Relaxed crystal structures

Zn3InGaN4 (P-43m), relaxed in r2SCAN:
{"group": "P-43m", "cell": {"a": 4.88}, "sites": [["Zn", "3c", 0, 0.5, 0.5], ["In", "1a", 0, 0, 0], ["Ga", "1b", 0.5, 0.5, 0.5], ["N", "4e", 0.2654, 0.2654, 0.2654]]}

Zn3InGaN4 (P63mc), relaxed in r2SCAN:
{"group": "P6_3mc", "cell": {"a": 3.383, "c": 22.742}, "sites": [["N", "2a", 0, 0, 0], ["Zn", "2b", "1/3", "2/3", 0.0417], ["N", "2b", "1/3", "2/3", 0.1285], ["In", "2a", 0, 0, 0.1599], ["N", "2a", 0, 0, 0.2614], ["Zn", "2b", "1/3", "2/3", 0.2627], ["Ga", "2a", 0, 0, 0.3527], ["N", "2b", "1/3", "2/3", 0.3717], ["Zn", "2b", "1/3", "2/3", 0.4612]]}

Zn3InGaN4 (R3m), relaxed in r2SCAN:
{"group": "R3m", "cell": {"a": 3.405, "c": 35.666}, "sites": [["N", "3a", 0, 0, 0], ["In", "3a", 0, 0, 0.6918], ["N", "3a", 0, 0, 0.7508], ["Zn", "3a", 0, 0, 0.0945], ["Zn", "3a", 0, 0, 0.8155], ["N", "3a", 0, 0, 0.1594], ["Ga", "3a", 0, 0, 0.2122], ["N", "3a", 0, 0, 0.8975], ["Zn", "3a", 0, 0, 0.9491]]}

Zn3InGaN4 (P1), relaxed in r2SCAN:
{"group": "P1", "cell": {"a": 5.905, "b": 5.915, "c": 12.007, "alpha": 94.98, "beta": 80.43, "gamma": 120.09}, "sites": [["N", "1a", 0, 0, 0], ["N", "1a", 0.2902, 0.631, 0.0088], ["N", "1a", 0.6604, 0.2915, 0.0057], ["Zn", "1a", 0.2953, -0.0211, 0.0635], ["In", "1a", 0.6378, 0.6432, 0.0563], ["Ga", "1a", 0.9643, 0.3029, 0.058], ["N", "1a", 0.2242, -0.0193, 0.2401], ["N", "1a", 0.5798, 0.6594, 0.2385], ["N", "1a", 0.9088, 0.3004, 0.2225], ["Ga", "1a", 0.8892, -0.0135, 0.2704], ["Zn", "1a", 0.2288, 0.6422, 0.245], ["Zn", "1a", 0.5738, 0.3193, 0.2582], ["In", "1a", 0.1828, -0.0256, 0.4354], ["Zn", "1a", 0.5009, 0.6445, 0.4358], ["Zn", "1a", 0.8496, 0.3249, 0.4464], ["N", "1a", 0.8255, -0.0159, 0.4507], ["N", "1a", 0.1643, 0.6349, 0.4842], ["N", "1a", 0.5195, 0.3325, 0.4634], ["Zn", "1a", 0.7729, -0.0125, 0.6349], ["Ga", "1a", 0.1117, 0.6519, 0.6459], ["In", "1a", 0.45, 0.3315, 0.6449], ["N", "1a", 0.0792, -0.0343, 0.6909], ["N", "1a", 0.4175, 0.6754, 0.7009], ["N", "1a", 0.784, 0.3299, 0.698], ["Zn", "1a", 0.0366, -0.0159, 0.8456], ["Zn", "1a", 0.3577, 0.6606, 0.8551], ["Zn", "1a", 0.7175, 0.3017, 0.8515]]}

Zn3InGaN4 (C2), relaxed in r2SCAN:
{"group": "C2", "cell": {"a": 16.829, "b": 5.481, "c": 5.899, "beta": 91.9}, "sites": [["Zn", "2a", 0, 0, 0], ["Zn", "2b", 0, 0.4969, 0.5], ["Zn", "4c", 0.1225, 0.1178, 0.3708], ["Zn", "4c", 0.1262, 0.6189, 0.1029], ["In", "4c", 0.1969, 0.6012, 0.594], ["Ga", "4c", 0.1978, 0.1003, 0.9086], ["N", "4c", 0.0975, 0.4675, 0.388], ["N", "4c", 0.1059, 0.9708, 0.068], ["N", "4c", 0.1983, 0.993, 0.5964], ["N", "4c", 0.2075, 0.4547, 0.9306]]}

Zn3InGaN4 (P1), relaxed in r2SCAN:
{"group": "P1", "cell": {"a": 5.91, "b": 5.915, "c": 11.882, "alpha": 94.75, "beta": 80.35, "gamma": 119.93}, "sites": [["N", "1a", 0, 0, 0.004], ["N", "1a", 0.3383, 0.6687, -0.015], ["N", "1a", 0.6716, 0.3326, -0.0158], ["Zn", "1a", 0.339, 0.0027, 0.0152], ["Zn", "1a", 0.6468, 0.6537, 0.0204], ["Zn", "1a", 0.9928, 0.3435, 0.0199], ["Ga", "1a", 0.9373, -0.0019, 0.1824], ["Zn", "1a", 0.2649, 0.6697, 0.1903], ["Zn", "1a", 0.5927, 0.3273, 0.1956], ["N", "1a", 0.2408, -0.0034, 0.2235], ["N", "1a", 0.6018, 0.676, 0.2095], ["N", "1a", 0.9266, 0.3216, 0.2097], ["Ga", "1a", 0.1879, -0.0027, 0.3946], ["In", "1a", 0.5285, 0.6735, 0.398], ["In", "1a", 0.8651, 0.3328, 0.3982], ["N", "1a", 0.866, 0, 0.453], ["N", "1a", 0.1727, 0.6934, 0.4576], ["N", "1a", 0.486, 0.3092, 0.4445], ["Zn", "1a", 0.7874, -0.001, 0.6251], ["Ga", "1a", 0.1128, 0.6739, 0.6248], ["In", "1a", 0.4363, 0.3243, 0.6274], ["N", "1a", 0.0774, -0.0275, 0.6909], ["N", "1a", 0.4168, 0.6788, 0.6737], ["N", "1a", 0.7893, 0.3467, 0.6727], ["Zn", "1a", 0.0359, -0.0167, 0.8472], ["Zn", "1a", 0.379, 0.6764, 0.8296], ["Zn", "1a", 0.7317, 0.3384, 0.8287]]}

Zn3InGaN4 (P1), relaxed in r2SCAN:
{"group": "P1", "cell": {"a": 6.828, "b": 5.903, "c": 11.905, "alpha": 80.39, "beta": 89.92, "gamma": 90.05}, "sites": [["N", "1a", 0, 0.995, 0.015], ["N", "1a", 0.5003, 0.0026, 0.0104], ["N", "1a", 0.2518, 0.5, -0.0007], ["N", "1a", 0.7482, 0.4981, 0.014], ["Zn", "1a", 0.0021, 0.3309, 0.0373], ["Zn", "1a", 0.4977, 0.324, 0.0423], ["Zn", "1a", 0.2575, 0.8143, 0.0373], ["Zn", "1a", 0.7438, 0.8227, 0.0364], ["Ga", "1a", 0.0006, 0.9318, 0.1995], ["Zn", "1a", 0.5031, 0.937, 0.2115], ["Zn", "1a", 0.2506, 0.428, 0.2094], ["Zn", "1a", 0.7508, 0.434, 0.2087], ["N", "1a", 0.0018, 0.2457, 0.2257], ["N", "1a", 0.5001, 0.2611, 0.2403], ["N", "1a", 0.2431, 0.7618, 0.2258], ["N", "1a", 0.7607, 0.7621, 0.2379], ["In", "1a", -0.0019, 0.1908, 0.4117], ["Ga", "1a", 0.5054, 0.2035, 0.4068], ["In", "1a", 0.2531, 0.6931, 0.413], ["Ga", "1a", 0.7526, 0.7037, 0.4069], ["N", "1a", 0.9848, 0.8275, 0.4688], ["N", "1a", 0.5202, 0.8646, 0.4555], ["N", "1a", 0.2685, 0.3237, 0.4737], ["N", "1a", 0.7356, 0.3654, 0.4587], ["Zn", "1a", 0.0061, 0.785, 0.6407], ["In", "1a", 0.504, 0.7902, 0.638], ["Ga", "1a", 0.2541, 0.2825, 0.64], ["In", "1a", 0.761, 0.2944, 0.6417], ["N", "1a", 0.0238, 0.0991, 0.6996], ["N", "1a", 0.4902, 0.1143, 0.6999], ["N", "1a", 0.2478, 0.5827, 0.6884], ["N", "1a", 0.7625, 0.6134, 0.7052], ["Zn", "1a", 0.0128, 0.0459, 0.8576], ["Zn", "1a", 0.4949, 0.0597, 0.856], ["Zn", "1a", 0.2496, 0.5408, 0.8446], ["Zn", "1a", 0.7528, 0.5549, 0.8595]]}

Zn3InGaN4 (P1), relaxed in r2SCAN:
{"group": "P1", "cell": {"a": 5.913, "b": 5.914, "c": 23.462, "alpha": 87.51, "beta": 94.82, "gamma": 119.95}, "sites": [["N", "1a", 0.003, 0, 0.007], ["N", "1a", 0.3312, 0.6675, -0.0019], ["N", "1a", 0.6637, 0.3327, -0.0023], ["Zn", "1a", 0.3464, 0.0009, 0.0123], ["Zn", "1a", 0.6598, 0.6555, 0.0153], ["Zn", "1a", 0.0026, 0.3437, 0.0154], ["Ga", "1a", 0.0311, -0.0011, 0.0962], ["Zn", "1a", 0.3628, 0.6703, 0.1008], ["Zn", "1a", 0.692, 0.3275, 0.1031], ["N", "1a", 0.3539, -0.0029, 0.1176], ["N", "1a", 0.7102, 0.6775, 0.1105], ["N", "1a", 0.0334, 0.3213, 0.1105], ["Ga", "1a", 0.3912, -0.0022, 0.203], ["In", "1a", 0.7304, 0.6711, 0.2047], ["In", "1a", 0.0665, 0.3331, 0.2047], ["N", "1a", 0.0976, -0.0003, 0.2341], ["N", "1a", 0.405, 0.6925, 0.2332], ["N", "1a", 0.7122, 0.3086, 0.2281], ["Ga", "1a", 0.1073, -0.001, 0.318], ["Ga", "1a", 0.4325, 0.6736, 0.3173], ["In", "1a", 0.7588, 0.3241, 0.3208], ["N", "1a", 0.4153, 0.9697, 0.349], ["N", "1a", 0.7732, 0.6929, 0.3401], ["N", "1a", 0.1351, 0.3341, 0.3401], ["Ga", "1a", 0.4603, -0.0098, 0.434], ["In", "1a", 0.8065, 0.6778, 0.4337], ["In", "1a", 0.1482, 0.3322, 0.4337], ["N", "1a", 0.1711, -0.001, 0.4632], ["N", "1a", 0.4811, 0.6896, 0.4656], ["N", "1a", 0.7883, 0.3095, 0.4554], ["Zn", "1a", 0.1785, -0.0012, 0.549], ["Ga", "1a", 0.5059, 0.671, 0.5488], ["In", "1a", 0.8335, 0.3267, 0.5478], ["N", "1a", 0.5049, 0.9744, 0.5785], ["N", "1a", 0.8343, 0.6759, 0.5743], ["N", "1a", 0.2056, 0.3463, 0.5743], ["Zn", "1a", 0.5386, 0.988, 0.6562], ["Zn", "1a", 0.8721, 0.6733, 0.6526], ["Zn", "1a", 0.223, 0.3398, 0.6526], ["N", "1a", 0.5753, 0.0018, 0.7343], ["N", "1a", 0.9073, 0.6708, 0.7311], ["N", "1a", 0.2397, 0.3343, 0.7311], ["Zn", "1a", 0.9128, 0.0035, 0.7426], ["Zn", "1a", 0.242, 0.6657, 0.7463], ["Zn", "1a", 0.5796, 0.3373, 0.7462], ["Zn", "1a", 0.6092, 0.0003, 0.83], ["Zn", "1a", 0.9388, 0.6735, 0.8309], ["Zn", "1a", 0.2672, 0.329, 0.8309], ["N", "1a", 0.9448, 0.0013, 0.8496], ["N", "1a", 0.2744, 0.6664, 0.8417], ["N", "1a", 0.6092, 0.3352, 0.8414], ["Zn", "1a", 0.9719, 0.0007, 0.9281], ["Zn", "1a", 0.3027, 0.6662, 0.92], ["Zn", "1a", 0.6375, 0.3346, 0.9196]]}

Zn3InGaN4 (P63cm), relaxed in r2SCAN:
{"group": "P6_3cm", "cell": {"a": 5.866, "c": 22.538}, "sites": [["Zn", "6c", 0.3158, 0, 0], ["Zn", "6c", 0.3308, 0, 0.214], ["Zn", "6c", 0.3551, 0, 0.4193], ["In", "2a", 0, 0, 0.3163], ["In", "4b", "1/3", "2/3", 0.1125], ["Ga", "2a", 0, 0, 0.1171], ["Ga", "4b", "1/3", "2/3", 0.3059], ["N", "2a", 0, 0, 0.2072], ["N", "2a", 0, 0, 0.452], ["N", "4b", "1/3", "2/3", 0.2155], ["N", "4b", "1/3", "2/3", 0.462], ["N", "6c", 0.3071, 0, 0.0882], ["N", "6c", 0.3625, 0, 0.3299]]}

Zn3InGaN4 (Cmc21), relaxed in r2SCAN:
{"group": "Cmc2_1", "cell": {"a": 10.12, "b": 5.849, "c": 22.66}, "sites": [["Zn", "4a", 0, 0.0025, 0], ["Zn", "4a", 0, 0.3141, 0.3359], ["Zn", "4a", 0, 0.3481, 0.9179], ["Zn", "8b", 0.1624, 0.1603, 0.8389], ["Zn", "8b", 0.1674, 0.4969, 0.5067], ["Zn", "8b", 0.1705, 0.1707, 0.4206], ["In", "4a", 0, 0.3276, 0.1053], ["In", "8b", 0.1694, 0.4981, 0.7241], ["Ga", "4a", 0, 0.0078, 0.7227], ["Ga", "8b", 0.1645, 0.1647, 0.6025], ["N", "4a", 0, 0.0026, 0.3861], ["N", "4a", 0, 0.0276, 0.6336], ["N", "4a", 0, 0.3069, 0.249], ["N", "4a", 0, 0.3357, 0.0079], ["N", "8b", 0.1541, 0.1558, 0.7534], ["N", "8b", 0.1656, 0.1632, 0.514], ["N", "8b", 0.1678, 0.4959, 0.3814], ["N", "8b", 0.1797, 0.4866, 0.6271]]}

Zn3InGaN4 (Pm), relaxed in r2SCAN:
{"group": "Pm", "cell": {"a": 5.857, "b": 3.358, "c": 45.455, "beta": 90.03}, "sites": [["N", "1a", 0, 0, 0], ["N", "1b", 0.5029, 0.5, 0.0002], ["Zn", "1a", 0.3337, 0, 0.0223], ["Zn", "1b", 0.8448, 0.5, 0.0239], ["N", "1a", 0.3162, 0, 0.0646], ["N", "1b", 0.8552, 0.5, 0.067], ["Ga", "1a", 0.0088, 0, 0.0793], ["In", "1b", 0.5006, 0.5, 0.08], ["N", "1a", 0.0242, 0, 0.1228], ["N", "1b", 0.4852, 0.5, 0.1283], ["Ga", "1a", 0.3287, 0, 0.1395], ["In", "1b", 0.843, 0.5, 0.1395], ["N", "1a", 0.3101, 0, 0.1827], ["N", "1b", 0.8524, 0.5, 0.1878], ["Ga", "1a", 0.0071, 0, 0.1995], ["In", "1b", 0.4942, 0.5, 0.1989], ["N", "1a", 0.0252, 0, 0.2426], ["N", "1b", 0.4836, 0.5, 0.2474], ["Ga", "1a", 0.3292, 0, 0.2591], ["In", "1b", 0.8413, 0.5, 0.2587], ["N", "1a", 0.3115, 0, 0.3023], ["N", "1b", 0.853, 0.5, 0.3071], ["Ga", "1a", 0.0076, 0, 0.3188], ["In", "1b", 0.4954, 0.5, 0.3184], ["N", "1a", 0.0255, 0, 0.362], ["N", "1b", 0.4846, 0.5, 0.3669], ["Ga", "1a", 0.3297, 0, 0.3784], ["In", "1b", 0.8423, 0.5, 0.3783], ["N", "1a", 0.3116, 0, 0.4216], ["N", "1b", 0.8535, 0.5, 0.4269], ["Ga", "1a", 0.0091, 0, 0.4384], ["In", "1b", 0.4947, 0.5, 0.4377], ["N", "1a", 0.0286, 0, 0.4818], ["N", "1b", 0.483, 0.5, 0.4862], ["Ga", "1a", 0.3324, 0, 0.4986], ["In", "1b", 0.8406, 0.5, 0.4971], ["N", "1a", 0.3318, 0, 0.5429], ["N", "1b", 0.8338, 0.5, 0.5459], ["Zn", "1a", 0.0018, 0, 0.5492], ["Zn", "1b", 0.5006, 0.5, 0.5469], ["Zn", "1a", 0.3354, 0, 0.5899], ["Zn", "1b", 0.8325, 0.5, 0.5912], ["N", "1a", 0.004, 0, 0.6094], ["N", "1b", 0.4986, 0.5, 0.6091], ["Zn", "1a", 0.6642, 0, 0.6317], ["Zn", "1b", 0.1681, 0.5, 0.6317], ["N", "1a", 0.6673, 0, 0.6752], ["N", "1b", 0.1673, 0.5, 0.6754], ["Zn", "1a", -0.0006, 0, 0.6771], ["Zn", "1b", 0.4991, 0.5, 0.6775], ["Zn", "1a", 0.6684, 0, 0.7209], ["Zn", "1b", 0.1669, 0.5, 0.7209], ["N", "1a", 0.0004, 0, 0.7399], ["N", "1b", 0.5008, 0.5, 0.7397], ["Zn", "1a", 0.3355, 0, 0.762], ["Zn", "1b", 0.8353, 0.5, 0.7621], ["N", "1a", 0.3349, 0, 0.8057], ["N", "1b", 0.8348, 0.5, 0.8058], ["Zn", "1a", 0.0029, 0, 0.8075], ["Zn", "1b", 0.5029, 0.5, 0.8076], ["Zn", "1a", 0.3346, 0, 0.8512], ["Zn", "1b", 0.8351, 0.5, 0.8513], ["N", "1a", 0.0024, 0, 0.8703], ["N", "1b", 0.5019, 0.5, 0.8702], ["Zn", "1a", 0.6666, 0, 0.8924], ["Zn", "1b", 0.1681, 0.5, 0.8924], ["N", "1a", 0.6684, 0, 0.9361], ["N", "1b", 0.1687, 0.5, 0.9361], ["Zn", "1a", -0.0001, 0, 0.9383], ["Zn", "1b", 0.5008, 0.5, 0.9386], ["Zn", "1a", 0.6701, 0, 0.9822], ["Zn", "1b", 0.1684, 0.5, 0.9818]]}

Zn3InGaN4 (Pca21), relaxed in r2SCAN:
{"group": "Pca2_1", "cell": {"a": 5.826, "b": 6.76, "c": 22.707}, "sites": [["Zn", "4a", 0.0679, 0.1179, 0], ["Zn", "4a", 0.0798, 0.6235, 0.4151], ["Zn", "4a", 0.0908, 0.6275, 0.9965], ["Zn", "4a", 0.0921, 0.1295, 0.4175], ["Zn", "4a", 0.2474, 0.377, 0.829], ["Zn", "4a", 0.2502, 0.8758, 0.334], ["In", "4a", 0.0782, 0.1281, 0.2296], ["In", "4a", 0.248, 0.372, 0.6106], ["Ga", "4a", 0.0868, 0.6228, 0.2319], ["Ga", "4a", 0.2422, 0.8759, 0.1114], ["N", "4a", 0.0646, 0.1076, 0.0869], ["N", "4a", 0.0847, 0.126, 0.3268], ["N", "4a", 0.087, 0.6271, 0.3209], ["N", "4a", 0.0986, 0.6407, 0.0815], ["N", "4a", 0.2304, 0.8582, 0.199], ["N", "4a", 0.2343, 0.3926, 0.7073], ["N", "4a", 0.2462, 0.377, 0.9534], ["N", "4a", 0.2495, 0.8755, 0.4523]]}
